Relaxed structures from a DFT study of these cases:
- tricarbonyl(trimethylenemethane)ruthenium adsorbed on a full inhibitor layer of acetic acid (bound by AcOH + OH* → C2H3O2* + H2O; 3.9 per nm²) on amorphous Ta2O5 with 4.7 OH per nm²
- the reaction Ru(tmm)(CO)3 → Ru(tmm)(CO)2* + CO (Ru(tmm)(CO)3 = tricarbonyl(trimethylenemethane)ruthenium) at a full inhibitor layer of acetic acid (bound by AcOH + OH* → C2H3O2* + H2O; 3.9 per nm²) on amorphous Ta2O5 with 4.7 OH per nm²
- the reaction [C2H3O2]* + Ru(tmm)(CO)3 → [C2H3O2]Ru(tmm)(CO)2* + CO (Ru(tmm)(CO)3 = tricarbonyl(trimethylenemethane)ruthenium) at a full inhibitor layer of acetic acid (bound by AcOH + OH* → C2H3O2* + H2O; 3.9 per nm²) on amorphous Ta2O5 with 4.7 OH per nm²
- tricarbonyl(trimethylenemethane)ruthenium adsorbed on a full inhibitor layer of acetic acid (bound by AcOH + OH* → C2H3O2* + H2O; 3.9 per nm²), less one molecule per cell, on amorphous Ta2O5 with 4.7 OH per nm²
- the reaction O-H* + Ru(tmm)(CO)3 → O-Ru(CO)3(tmm·H)* (Ru(tmm)(CO)3 = tricarbonyl(trimethylenemethane)ruthenium) at a full inhibitor layer of acetic acid (bound by AcOH + OH* → C2H3O2* + H2O; 3.9 per nm²), less one molecule per cell, on amorphous Ta2O5 with 4.7 OH per nm²
- the reaction [C2H3O2]* + Ru(tmm)(CO)3 → [C2H3O2]Ru(tmm)(CO)2* + CO (Ru(tmm)(CO)3 = tricarbonyl(trimethylenemethane)ruthenium) at a full inhibitor layer of acetic acid (bound by AcOH + OH* → C2H3O2* + H2O; 3.9 per nm²), less one molecule per cell, on amorphous Ta2O5 with 4.7 OH per nm²
- the reaction Ru(tmm)(CO)3 → Ru(tmm)(CO)2* + CO (Ru(tmm)(CO)3 = tricarbonyl(trimethylenemethane)ruthenium) at a full inhibitor layer of acetic acid (bound by AcOH + OH* → C2H3O2* + H2O; 3.9 per nm²), less one molecule per cell, on amorphous Ta2O5 with 4.7 OH per nm²

They can include metastable forms and reference structures, such as a clean host or a free molecule. Learned potentials proposed many of the starting structures, and made any amorphous part.

A slab (C17H28O74RuTa24), relaxed in r2SCAN+rVV10 with the first 49 atoms held:
144
Lattice="11.1278 0 0 -0.443 11.4116 0 0 0 30" pbc="T T F"
H 3.724 9.519 6
H 2.882 7.387 6.176
O 2.842 9.295 6.318
O 2.924 6.495 6.567
H 0.595 9.244 6.573
H 1.854 0.684 7.546
O 0.745 9.534 7.479
H 6.773 5.905 7.679
O 9.882 7.999 7.74
O 7.698 6.181 7.752
O 4.599 10.291 7.785
O 2.536 0.328 8.125
O 4.84 5.154 8.054
Ta 2.679 9.712 8.248
Ta 3.183 6.081 8.387
O 7.596 0.341 8.471
O 9.711 10.951 8.577
H 5.228 4.593 8.747
O 1.61 5.16 8.701
O 10.525 2.332 8.774
O 10.202 5.142 8.752
Ta 9.133 6.652 8.841
O 3.209 7.957 8.753
Ta 5.841 0.005 9.033
O 1.934 2.64 8.963
Ta 10.502 9.309 9.037
O 4.866 1.625 9.154
Ta 9.224 1.087 9.33
Ta 0.371 3.85 9.551
O 7.918 2.576 9.663
O 1.227 9.525 9.707
Ta 3.028 1.444 9.814
O 8.508 8.423 9.819
O 3.427 10.754 9.916
O -0.254 7.551 10.129
O 3.652 5.793 10.381
O 8.093 5.995 10.474
O 5.946 4.169 10.618
O 5.814 10.594 10.649
Ta 7.89 4.029 10.814
O 9.86 3.814 10.904
O 9.649 0.663 11.041
O 5.704 8.032 10.97
O 10.435 9.963 11.014
O 1.763 1.004 11.234
O 3.557 2.826 11.165
O 1.224 3.877 11.188
Ta 7.494 7.897 11.373
O 2.809 8.551 11.393
Ta 4.34 4.62 11.554
Ta 0.84 8.477 11.553
Ta 4.318 9.636 11.655
Ta 0.268 0.031 12.187
O 7.657 9.479 12.405
O -0.07 2.03 12.531
O 8.014 3.542 12.577
O 1.204 6.875 12.576
O 3.659 11.105 12.631
Ta 1.968 2.706 12.715
O 1.017 9.981 12.693
O 5.381 5.519 12.884
O 9.991 5.478 12.93
Ta 10.065 3.597 12.961
O 2.919 4.653 12.951
O 10.018 8.27 12.987
O 7.686 6.861 13.057
O 4.878 8.937 13.378
O 1.644 0.89 13.662
O 3.57 2.328 13.699
O 0.781 3.925 13.787
O 9.95 11.056 13.767
Ta 8.689 9.716 13.964
Ta 1.795 5.84 14.071
Ta 9.684 6.825 14.244
Ta 6.535 5.868 14.333
Ta 3.44 0.475 14.357
O 3.016 7.118 14.619
O 9.391 3.141 14.688
O 7.536 10.851 14.931
O 5.308 0.743 14.996
O 6.439 4.065 15.049
O 2.981 9.99 14.977
O 0.183 6.469 15.065
Ta 4.22 8.594 15.129
O 8.365 5.659 15.203
O 8.883 8.362 15.24
O 5.745 7.171 15.287
H 0.154 0.982 15.784
O 2.239 4.752 15.766
Ta 8.016 3.545 15.918
Ta 6.601 0.051 16.092
O 2.797 0.951 16.14
H 0.723 2.61 16.071
O 5.406 9.742 16.182
O 7.582 1.833 16.358
H 0.14 8.555 16.441
C 0.557 1.644 16.555
O 4.268 5.101 16.58
C 3.091 4.731 16.726
C 1.857 1.102 17.071
O 3.743 7.908 17.096
H 0.841 10.113 17.132
C 0.5 9.102 17.301
H 10.975 1.753 17.371
O 9.414 4.077 17.452
O 7.303 4.463 17.747
H 4.734 5.885 17.671
H 0.137 6.506 17.782
O 5.679 0.652 17.949
O 7.716 7.895 17.886
C 2.611 4.206 18.047
O 7.144 11.025 18.027
H 1.531 4.084 18.064
C 4.422 7.733 18.135
O 2.067 0.827 18.233
H 3.089 3.24 18.228
C 8.481 4.504 18.221
C 8.698 8.304 18.31
O 4.932 6.593 18.435
C 1.078 8.369 18.378
C 6.653 0.212 18.644
C 0.482 7.092 18.629
H 2.933 4.876 18.845
H 4.112 9.718 18.84
H 5.758 9.047 19.034
C 4.688 8.834 19.097
Ru 10.332 8.879 19.132
C 9.882 10.729 19.348
H 1.711 10.165 19.416
O 10.093 0.423 19.527
H 9.491 5.816 19.518
H 0.809 6.532 19.498
C 1.386 9.14 19.544
C 8.772 4.997 19.585
C 6.701 0.424 20.115
H 7.861 5.332 20.074
H 4.474 8.501 20.112
H 9.247 4.196 20.156
H 7.271 1.339 20.301
H 1.717 8.621 20.436
H 5.698 0.553 20.513
H 6.784 11.017 20.602
C 9.835 8.343 20.887
O 9.565 7.988 21.945

A slab (C17H28O74RuTa24), relaxed in r2SCAN+rVV10 with the first 49 atoms held:
144
Lattice="11.1278 0 0 -0.443 11.4116 0 0 0 30" pbc="T T F"
H 3.724 9.519 6
H 2.882 7.387 6.176
O 2.842 9.295 6.318
O 2.924 6.495 6.567
H 0.595 9.244 6.573
H 1.854 0.684 7.546
O 0.745 9.534 7.479
H 6.773 5.905 7.679
O 9.882 7.999 7.74
O 7.698 6.181 7.752
O 4.599 10.291 7.785
O 2.536 0.328 8.125
O 4.84 5.154 8.054
Ta 2.679 9.712 8.248
Ta 3.183 6.081 8.387
O 7.596 0.341 8.471
O 9.711 10.951 8.577
H 5.228 4.593 8.747
O 1.61 5.16 8.701
O 10.525 2.332 8.774
O 10.202 5.142 8.752
Ta 9.133 6.652 8.841
O 3.209 7.957 8.753
Ta 5.841 0.005 9.033
O 1.934 2.64 8.963
Ta 10.502 9.309 9.037
O 4.866 1.625 9.154
Ta 9.224 1.087 9.33
Ta 0.371 3.85 9.551
O 7.918 2.576 9.663
O 1.227 9.525 9.707
Ta 3.028 1.444 9.814
O 8.508 8.423 9.819
O 3.427 10.754 9.916
O -0.254 7.551 10.129
O 3.652 5.793 10.381
O 8.093 5.995 10.474
O 5.946 4.169 10.618
O 5.814 10.594 10.649
Ta 7.89 4.029 10.814
O 9.86 3.814 10.904
O 9.649 0.663 11.041
O 5.704 8.032 10.97
O 10.435 9.963 11.014
O 1.763 1.004 11.234
O 3.557 2.826 11.165
O 1.224 3.877 11.188
Ta 7.494 7.897 11.373
O 2.809 8.551 11.393
Ta 4.336 4.617 11.555
Ta 0.822 8.462 11.567
Ta 4.337 9.591 11.601
Ta 0.273 0.025 12.199
O 7.647 9.487 12.393
O -0.063 2.03 12.543
O 3.678 11.118 12.548
O 8 3.537 12.575
O 1.175 6.876 12.576
Ta 1.958 2.721 12.724
O 1.021 9.983 12.698
O 2.909 4.665 12.939
O 5.385 5.519 12.881
O 9.964 5.469 12.942
Ta 10.054 3.59 12.972
O 10.008 8.275 12.977
O 7.672 6.891 13.059
O 4.889 8.981 13.361
O 1.681 0.909 13.688
O 3.597 2.358 13.686
O 0.776 3.934 13.798
O 9.925 11.061 13.763
Ta 8.649 9.739 13.973
Ta 1.798 5.834 14.101
Ta 3.545 0.476 14.21
Ta 9.688 6.84 14.238
Ta 6.515 5.899 14.339
O 2.99 7.21 14.533
O 9.355 3.127 14.679
O 5.401 0.661 14.793
O 2.964 10.053 14.988
O 7.499 10.819 14.985
O 6.351 4.163 15.138
O 0.179 6.497 15.054
Ta 4.174 8.629 15.078
O 8.351 5.655 15.19
O 8.857 8.365 15.232
O 5.626 7.122 15.323
O 2.378 4.93 15.734
Ta 7.994 3.581 15.912
Ta 6.562 0.084 16.144
O 3.111 1.074 16.183
O 5.386 9.693 16.208
O 7.428 1.885 16.264
H -0.141 8.853 16.432
H 4.425 3.754 16.743
C 2.62 4.869 17.036
H 4.664 5.45 17.044
H 9.534 10.734 17.006
O 3.541 7.92 17.083
C 3.763 1.146 17.262
C 4.064 4.589 17.344
O 4.962 0.76 17.409
O 9.473 3.882 17.385
C 0.384 8.989 17.367
H 1.283 8.403 17.492
H 5.44 9.089 17.604
O 7.415 4.386 17.812
O 1.756 5.022 17.871
O 7.789 7.462 17.879
C 10.084 10.849 17.932
O 6.904 11.186 17.942
C 0.236 10.233 18.052
H 2.262 2.367 18.187
C 8.611 4.264 18.248
C 4.057 7.978 18.22
C 8.665 8.033 18.342
H 4.209 4.397 18.404
H 10.293 0.325 18.507
C 3.062 1.684 18.464
O 5.146 8.631 18.47
H 2.611 0.831 18.976
C 7.418 0.454 19.089
H 3.771 2.152 19.143
H 2.561 6.738 19.108
O 8.138 1.419 19.229
Ru 10.143 8.953 19.153
C 3.452 7.289 19.39
C 0.792 10.264 19.375
H 1.719 9.734 19.563
C 8.97 4.501 19.657
H 10.045 4.621 19.758
H 4.194 6.604 19.805
H 5.493 0.048 19.854
H 8.429 5.364 20.044
C -0.205 7.452 20.035
H 0.602 11.127 20.002
H 8.651 3.614 20.21
H 3.238 8.022 20.169
C 6.086 11.319 20.167
H 6.241 10.246 20.273
O 0.315 6.605 20.605
C 9.211 9.622 20.678
H 6.714 0.416 21.109
O 8.703 10.048 21.613

A slab (C10H22O71Ta24), relaxed in r2SCAN+rVV10 with the first 49 atoms held:
127
Lattice="11.1278 0 0 -0.443 11.4116 0 0 0 27.5" pbc="T T F"
H 3.724 9.519 6
H 2.882 7.387 6.176
O 2.842 9.295 6.318
O 2.924 6.495 6.567
H 0.595 9.244 6.573
H 1.854 0.684 7.546
O 0.745 9.534 7.479
H 6.773 5.905 7.679
O 9.882 7.999 7.74
O 7.698 6.181 7.752
O 4.599 10.291 7.785
O 2.536 0.328 8.125
O 4.84 5.154 8.054
Ta 2.679 9.712 8.248
Ta 3.183 6.081 8.387
O 7.596 0.341 8.471
O 9.711 10.951 8.577
H 5.228 4.593 8.747
O 1.61 5.16 8.701
O 10.525 2.332 8.774
O 10.202 5.142 8.752
Ta 9.133 6.652 8.841
O 3.209 7.957 8.753
Ta 5.841 0.005 9.033
O 1.934 2.64 8.963
Ta 10.502 9.309 9.037
O 4.866 1.625 9.154
Ta 9.224 1.087 9.33
Ta 0.371 3.85 9.551
O 7.918 2.576 9.663
O 1.227 9.525 9.707
Ta 3.028 1.444 9.814
O 8.508 8.423 9.819
O 3.427 10.754 9.916
O -0.254 7.551 10.129
O 3.652 5.793 10.381
O 8.093 5.995 10.474
O 5.946 4.169 10.618
O 5.814 10.594 10.649
Ta 7.89 4.029 10.814
O 9.86 3.814 10.904
O 9.649 0.663 11.041
O 5.704 8.032 10.97
O 10.435 9.963 11.014
O 1.763 1.004 11.234
O 3.557 2.826 11.165
O 1.224 3.877 11.188
Ta 7.494 7.897 11.373
O 2.809 8.551 11.393
Ta 4.34 4.618 11.554
Ta 0.843 8.476 11.552
Ta 4.318 9.643 11.645
Ta 0.265 0.028 12.191
O 7.657 9.476 12.412
O -0.071 2.03 12.53
O 8.009 3.542 12.575
O 1.192 6.871 12.572
O 3.669 11.119 12.616
Ta 1.963 2.705 12.714
O 1.013 9.978 12.695
O 2.91 4.65 12.938
O 5.38 5.5 12.901
O 9.986 5.473 12.947
Ta 10.058 3.593 12.964
O 10.012 8.271 13.006
O 7.678 6.864 13.059
O 4.895 8.955 13.366
O 1.646 0.89 13.662
O 3.574 2.336 13.696
O 0.777 3.919 13.794
O 9.934 11.053 13.763
Ta 8.685 9.702 13.976
Ta 1.798 5.833 14.065
Ta 3.453 0.487 14.344
Ta 6.535 5.875 14.342
Ta 9.698 6.824 14.266
O 3.036 7.119 14.559
O 9.361 3.1 14.676
O 2.971 9.993 14.925
O 5.324 0.735 15.001
O 7.529 10.826 14.962
O 6.435 4.072 15.079
O 0.2 6.464 15.076
Ta 4.202 8.6 15.097
O 8.369 5.653 15.198
O 5.735 7.18 15.292
O 8.875 8.349 15.26
O 2.32 4.764 15.739
H 0.162 0.723 15.807
Ta 8.012 3.522 15.924
Ta 6.59 0.023 16.115
O 2.81 0.92 16.135
O 5.365 9.726 16.21
O 7.553 1.828 16.407
H 0.604 2.273 16.475
C 0.528 1.209 16.715
C 3.122 4.754 16.744
O 4.276 5.201 16.691
O 3.511 7.986 17.031
C 1.883 0.662 17.064
O 9.537 4.092 17.342
H 10.956 1.049 17.532
O 7.463 4.584 17.728
H 4.661 6.133 17.775
O 5.678 0.579 17.986
H 2.909 3.074 17.997
C 2.59 4.12 17.998
H 1.503 4.152 18.027
O 2.148 0.067 18.083
C 8.685 4.708 18.064
O 7.163 10.981 18.052
C 4.056 7.911 18.151
O 4.728 6.87 18.512
C 6.657 0.13 18.673
H 3.734 9.951 18.652
H 9.4 6.54 18.76
H 3.026 4.592 18.878
C 9.105 5.577 19.189
C 3.898 8.997 19.152
H 9.974 5.155 19.69
H 2.997 8.782 19.733
H 4.746 9.016 19.833
H 8.281 5.741 19.877
C 6.679 0.309 20.151
H 7.083 1.303 20.361
H 5.668 0.271 20.55
H 6.881 10.981 20.618

A slab (C10H22O71Ta24), relaxed in r2SCAN+rVV10 with the first 49 atoms held:
127
Lattice="11.1278 0 0 -0.443 11.4116 0 0 0 27.5" pbc="T T F"
H 3.724 9.519 6
H 2.882 7.387 6.176
O 2.842 9.295 6.318
O 2.924 6.495 6.567
H 0.595 9.244 6.573
H 1.854 0.684 7.546
O 0.745 9.534 7.479
H 6.773 5.905 7.679
O 9.882 7.999 7.74
O 7.698 6.181 7.752
O 4.599 10.291 7.785
O 2.536 0.328 8.125
O 4.84 5.154 8.054
Ta 2.679 9.712 8.248
Ta 3.183 6.081 8.387
O 7.596 0.341 8.471
O 9.711 10.951 8.577
H 5.228 4.593 8.747
O 1.61 5.16 8.701
O 10.525 2.332 8.774
O 10.202 5.142 8.752
Ta 9.133 6.652 8.841
O 3.209 7.957 8.753
Ta 5.841 0.005 9.033
O 1.934 2.64 8.963
Ta 10.502 9.309 9.037
O 4.866 1.625 9.154
Ta 9.224 1.087 9.33
Ta 0.371 3.85 9.551
O 7.918 2.576 9.663
O 1.227 9.525 9.707
Ta 3.028 1.444 9.814
O 8.508 8.423 9.819
O 3.427 10.754 9.916
O -0.254 7.551 10.129
O 3.652 5.793 10.381
O 8.093 5.995 10.474
O 5.946 4.169 10.618
O 5.814 10.594 10.649
Ta 7.89 4.029 10.814
O 9.86 3.814 10.904
O 9.649 0.663 11.041
O 5.704 8.032 10.97
O 10.435 9.963 11.014
O 1.763 1.004 11.234
O 3.557 2.826 11.165
O 1.224 3.877 11.188
Ta 7.494 7.897 11.373
O 2.809 8.551 11.393
Ta 4.337 4.617 11.555
Ta 0.823 8.461 11.568
Ta 4.339 9.592 11.597
Ta 0.272 0.023 12.2
O 7.656 9.483 12.398
O -0.06 2.029 12.543
O 3.687 11.126 12.542
O 7.996 3.539 12.573
O 1.169 6.87 12.573
Ta 1.958 2.72 12.723
O 1.021 9.983 12.697
O 2.906 4.66 12.937
O 5.383 5.516 12.887
Ta 10.051 3.588 12.97
O 9.962 5.466 12.954
O 10.011 8.275 12.989
O 7.669 6.891 13.06
O 4.902 8.989 13.354
O 1.686 0.91 13.687
O 3.601 2.362 13.69
O 0.774 3.93 13.802
O 9.922 11.059 13.763
Ta 8.655 9.729 13.982
Ta 1.798 5.831 14.096
Ta 3.558 0.481 14.204
Ta 6.514 5.902 14.344
Ta 9.693 6.841 14.251
O 3.013 7.196 14.491
O 9.333 3.096 14.661
O 5.405 0.65 14.808
O 2.962 10.05 14.961
O 7.487 10.807 14.981
O 6.348 4.169 15.148
O 0.189 6.495 15.059
Ta 4.167 8.627 15.061
O 8.352 5.649 15.188
O 8.848 8.354 15.241
O 5.619 7.118 15.339
O 2.389 4.935 15.738
Ta 7.991 3.563 15.906
Ta 6.567 0.056 16.153
O 3.118 1.036 16.189
O 5.371 9.671 16.229
O 7.386 1.888 16.278
H 4.408 3.673 16.69
C 2.61 4.792 17.032
O 3.391 7.984 17.02
H 4.661 5.334 17.151
C 3.732 1.015 17.294
O 9.559 3.837 17.301
O 4.942 0.674 17.448
C 4.04 4.457 17.354
H 5.34 9.022 17.621
O 7.546 4.442 17.805
O 1.743 4.928 17.871
O 6.968 11.188 17.927
C 8.762 4.296 18.182
C 3.831 8.057 18.185
H 2.256 2.205 18.282
H 4.148 4.174 18.398
C 2.944 1.393 18.509
O 4.975 8.594 18.477
H 2.339 0.527 18.79
C 7.551 0.454 19.067
H 2.546 6.609 19.053
O 8.178 1.486 19.151
H 3.601 1.65 19.335
C 3.032 7.546 19.328
H 10.275 4.861 19.534
H 2.241 8.274 19.525
C 9.218 4.605 19.55
H 8.612 5.393 19.99
H 5.34 11.192 20.019
H 9.083 3.688 20.131
H 3.648 7.441 20.217
C 6.412 11.211 20.226
H 6.731 10.171 20.312
H 7.052 0.341 21.147

A slab (C10H22O71Ta24), relaxed in r2SCAN+rVV10 with the first 49 atoms held:
127
Lattice="11.1278 0 0 -0.443 11.4116 0 0 0 27.5" pbc="T T F"
H 3.724 9.519 6
H 2.882 7.387 6.176
O 2.842 9.295 6.318
O 2.924 6.495 6.567
H 0.595 9.244 6.573
H 1.854 0.684 7.546
O 0.745 9.534 7.479
H 6.773 5.905 7.679
O 9.882 7.999 7.74
O 7.698 6.181 7.752
O 4.599 10.291 7.785
O 2.536 0.328 8.125
O 4.84 5.154 8.054
Ta 2.679 9.712 8.248
Ta 3.183 6.081 8.387
O 7.596 0.341 8.471
O 9.711 10.951 8.577
H 5.228 4.593 8.747
O 1.61 5.16 8.701
O 10.525 2.332 8.774
O 10.202 5.142 8.752
Ta 9.133 6.652 8.841
O 3.209 7.957 8.753
Ta 5.841 0.005 9.033
O 1.934 2.64 8.963
Ta 10.502 9.309 9.037
O 4.866 1.625 9.154
Ta 9.224 1.087 9.33
Ta 0.371 3.85 9.551
O 7.918 2.576 9.663
O 1.227 9.525 9.707
Ta 3.028 1.444 9.814
O 8.508 8.423 9.819
O 3.427 10.754 9.916
O -0.254 7.551 10.129
O 3.652 5.793 10.381
O 8.093 5.995 10.474
O 5.946 4.169 10.618
O 5.814 10.594 10.649
Ta 7.89 4.029 10.814
O 9.86 3.814 10.904
O 9.649 0.663 11.041
O 5.704 8.032 10.97
O 10.435 9.963 11.014
O 1.763 1.004 11.234
O 3.557 2.826 11.165
O 1.224 3.877 11.188
Ta 7.494 7.897 11.373
O 2.809 8.551 11.393
Ta 4.336 4.618 11.556
Ta 0.824 8.461 11.567
Ta 4.339 9.594 11.596
Ta 0.27 0.024 12.201
O 7.655 9.485 12.394
O -0.061 2.03 12.542
O 3.685 11.124 12.543
O 7.998 3.535 12.573
O 1.164 6.869 12.571
Ta 1.958 2.72 12.724
O 1.017 9.981 12.699
O 2.906 4.656 12.937
O 5.383 5.52 12.883
Ta 10.051 3.589 12.971
O 9.959 5.466 12.956
O 10.003 8.275 12.991
O 7.667 6.892 13.062
O 4.911 8.992 13.352
O 1.682 0.908 13.687
O 3.598 2.357 13.694
O 0.774 3.93 13.802
O 9.916 11.063 13.762
Ta 8.654 9.728 13.98
Ta 1.796 5.832 14.097
Ta 3.55 0.476 14.207
Ta 6.514 5.9 14.342
Ta 9.688 6.841 14.256
O 3.019 7.196 14.466
O 9.338 3.103 14.667
O 5.399 0.642 14.813
O 2.958 10.042 14.956
O 7.478 10.795 14.984
O 6.351 4.157 15.125
O 0.187 6.5 15.059
Ta 4.169 8.623 15.052
O 8.348 5.651 15.193
O 8.851 8.357 15.245
O 5.617 7.112 15.34
O 2.386 4.954 15.742
Ta 7.984 3.555 15.903
Ta 6.561 0.047 16.156
O 3.111 1.021 16.192
O 5.359 9.663 16.237
O 7.387 1.876 16.27
H 4.399 3.619 16.591
C 2.625 4.741 17.027
O 3.373 7.955 16.997
H 4.685 5.25 17.132
C 3.721 0.99 17.3
O 9.494 3.851 17.344
C 4.056 4.371 17.301
O 4.933 0.661 17.454
H 5.297 9.024 17.629
O 7.461 4.434 17.796
O 1.774 4.843 17.883
O 6.955 11.18 17.935
C 8.665 4.298 18.205
C 3.804 8.013 18.165
H 2.27 2.192 18.309
H 4.183 4.032 18.327
C 2.922 1.344 18.514
O 4.926 8.584 18.477
H 2.276 0.493 18.745
H 2.021 7.216 18.994
C 7.515 0.437 19.082
O 8.078 1.505 19.174
C 3.048 7.404 19.289
H 3.571 1.543 19.364
H 3.505 6.439 19.525
C 9.082 4.601 19.587
H 10.121 4.923 19.596
H 8.421 5.338 20.037
H 5.367 11.042 20.048
H 9.002 3.662 20.141
H 3.117 8.033 20.175
C 6.438 11.134 20.242
H 6.831 10.12 20.313
H 7.052 0.267 21.167

A slab (C17H28O74RuTa24), relaxed in r2SCAN+rVV10 with the first 49 atoms held:
144
Lattice="11.1278 0 0 -0.443 11.4116 0 0 0 30" pbc="T T F"
H 3.724 9.519 6
H 2.882 7.387 6.176
O 2.842 9.295 6.318
O 2.924 6.495 6.567
H 0.595 9.244 6.573
H 1.854 0.684 7.546
O 0.745 9.534 7.479
H 6.773 5.905 7.679
O 9.882 7.999 7.74
O 7.698 6.181 7.752
O 4.599 10.291 7.785
O 2.536 0.328 8.125
O 4.84 5.154 8.054
Ta 2.679 9.712 8.248
Ta 3.183 6.081 8.387
O 7.596 0.341 8.471
O 9.711 10.951 8.577
H 5.228 4.593 8.747
O 1.61 5.16 8.701
O 10.525 2.332 8.774
O 10.202 5.142 8.752
Ta 9.133 6.652 8.841
O 3.209 7.957 8.753
Ta 5.841 0.005 9.033
O 1.934 2.64 8.963
Ta 10.502 9.309 9.037
O 4.866 1.625 9.154
Ta 9.224 1.087 9.33
Ta 0.371 3.85 9.551
O 7.918 2.576 9.663
O 1.227 9.525 9.707
Ta 3.028 1.444 9.814
O 8.508 8.423 9.819
O 3.427 10.754 9.916
O -0.254 7.551 10.129
O 3.652 5.793 10.381
O 8.093 5.995 10.474
O 5.946 4.169 10.618
O 5.814 10.594 10.649
Ta 7.89 4.029 10.814
O 9.86 3.814 10.904
O 9.649 0.663 11.041
O 5.704 8.032 10.97
O 10.435 9.963 11.014
O 1.763 1.004 11.234
O 3.557 2.826 11.165
O 1.224 3.877 11.188
Ta 7.494 7.897 11.373
O 2.809 8.551 11.393
Ta 4.338 4.617 11.552
Ta 0.841 8.467 11.562
Ta 4.34 9.605 11.605
Ta 0.252 0.026 12.206
O 7.659 9.5 12.374
O -0.078 2.037 12.537
O 8.005 3.545 12.578
O 1.141 6.871 12.551
O 3.67 11.116 12.551
Ta 1.947 2.715 12.718
O 0.991 9.975 12.724
O 2.906 4.65 12.92
O 5.386 5.524 12.876
Ta 10.058 3.608 12.978
O 9.94 5.495 12.978
O 7.674 6.899 13.063
O 9.984 8.316 13.107
O 4.95 9.008 13.351
O 1.64 0.897 13.687
O 3.561 2.344 13.704
O 9.838 11.096 13.736
O 0.772 3.939 13.789
Ta 8.591 9.745 13.988
Ta 1.828 5.842 14.081
Ta 3.498 0.453 14.224
Ta 6.531 5.883 14.329
Ta 9.697 6.833 14.304
O 3.026 7.235 14.4
O 9.365 3.144 14.694
O 5.328 0.685 14.849
O 2.987 10.016 14.943
O 0.221 6.453 15.049
O 7.363 10.772 14.968
O 6.37 4.123 15.069
Ta 4.215 8.602 15.05
O 8.354 5.646 15.217
O 5.638 7.1 15.321
O 8.688 8.336 15.261
H 0.456 9.814 15.448
O 2.477 4.963 15.679
Ta 7.975 3.543 15.913
H 10.252 0.058 16.073
Ta 6.479 0.065 16.182
O 2.984 0.956 16.185
O 7.408 1.844 16.235
O 5.305 9.674 16.292
H 4.497 3.478 16.413
C 0.45 9.476 16.48
H 1.275 8.834 16.758
C 2.621 4.369 16.863
O 3.434 7.776 16.942
C 9.81 11.027 17.063
C 4.056 4.097 17.196
H 4.62 5.032 17.194
Ru 9.613 8.732 17.23
C 3.583 0.882 17.302
O 4.808 0.602 17.438
C -0.173 10.29 17.47
O 9.233 3.725 17.573
O 1.679 4.094 17.567
O 7.247 4.571 17.677
C 10.292 7.066 17.734
H 9.681 0.146 17.812
H 4.771 9.429 17.777
O 6.747 11.264 18.033
H 4.149 3.614 18.165
O 10.841 6.185 18.234
C 3.598 8.022 18.152
C 7.991 8.428 18.165
C 8.333 4.304 18.284
H 2.141 2.004 18.389
C 2.772 1.125 18.529
O 4.298 9.027 18.579
H 2.108 0.266 18.661
H 2.129 6.63 18.812
O 7.079 8.146 18.809
C -0.311 9.656 18.76
H 0.498 9.029 19.12
C 7.223 0.544 19.164
O 7.141 1.755 19.212
C 3.013 7.137 19.191
H 3.416 1.223 19.399
H 3.766 6.378 19.425
H 10.265 10.182 19.531
C 8.544 4.604 19.713
H 9.607 4.657 19.932
H 8.028 5.525 19.98
H 2.808 7.691 20.104
H 8.097 3.775 20.268
H 7.85 10.491 20.284
H 6.112 10.372 20.417
C 6.938 11.084 20.377
O 5.254 4.082 20.618
C 5.048 3.025 20.95
H 7.411 0.276 21.28
